Relaxed surfaces of IrPdSn2 (P-3m1)

Miller indices refer to the conventional cell with roughly a = 4.0 Å, c = 5.5 Å. A slab's termination, or an adsorbate's site, needn't be the most stable one. Unless it was free, the lattice is the bulk crystal's, which may come from another functional.

A (10-10) slab (3 Ir, 3 Pd and 6 Sn atoms), relaxed in RPBE:
12
Lattice="4.125 0 0 0 5.6612 0 0 0 23.8463" pbc="T T F"
Sn 0 4.255 7.398
Pd 2.062 2.73 8.365
Ir 2.062 5.612 8.364
Sn 0 1.308 9.54
Sn 2.062 4.337 10.714
Ir 0 0 11.923
Pd 0 2.831 11.923
Sn 2.062 1.324 13.133
Sn 0 4.353 14.306
Ir 2.062 0.049 15.483
Pd 2.062 2.931 15.481
Sn 0 1.406 16.448

A (10-10) slab with CO added as an adsorbate (1 C, 6 Ir, 1 O, 6 Pd and 12 Sn atoms), relaxed in RPBE with the first 16 atoms held:
26
Lattice="4.125 5.6612 0 -4.125 5.6612 0 0 0 23.8463" pbc="T T F"
Sn 0 4.255 6.148
Sn 0 9.916 6.148
Ir -2.062 5.612 7.114
Ir 2.062 5.612 7.114
Pd -2.062 8.391 7.115
Pd 2.062 8.391 7.115
Sn 0 1.308 8.29
Sn 0 6.97 8.29
Sn -2.062 4.337 9.464
Sn 2.062 4.337 9.464
Ir 0 0 10.673
Pd 0 2.831 10.673
Ir 0 5.661 10.673
Pd 0 8.492 10.673
Sn -2.062 6.985 11.883
Sn 2.062 6.985 11.883
Sn 0.019 4.41 13.058
Sn -0.016 10.072 13.058
Pd -2.061 2.916 14.165
Pd 2.064 2.939 14.156
Ir -2.061 5.718 14.222
Ir 2.063 5.677 14.642
Sn 0.046 1.503 15.193
Sn -0.044 7.167 15.194
C 2.059 4.841 16.312
O 2.056 4.403 17.397

A (10-10) slab (6 Ir, 6 Pd and 12 Sn atoms), relaxed in RPBE with the first 16 atoms held:
24
Lattice="4.125 5.6612 0 -4.125 5.6612 0 0 0 23.8463" pbc="T T F"
Sn 0 4.255 6.148
Sn 0 9.916 6.148
Ir -2.062 5.612 7.114
Ir 2.062 5.612 7.114
Pd -2.062 8.391 7.115
Pd 2.062 8.391 7.115
Sn 0 1.308 8.29
Sn 0 6.97 8.29
Sn -2.062 4.337 9.464
Sn 2.062 4.337 9.464
Ir 0 0 10.673
Pd 0 2.831 10.673
Ir 0 5.661 10.673
Pd 0 8.492 10.673
Sn -2.062 6.985 11.883
Sn 2.062 6.985 11.883
Sn 0.001 4.363 13.056
Sn 0 10.024 13.056
Pd -2.062 2.938 14.217
Pd 2.063 2.941 14.221
Ir -2.062 5.717 14.23
Ir 2.063 5.72 14.237
Sn 0.002 1.415 15.186
Sn -0.002 7.076 15.187
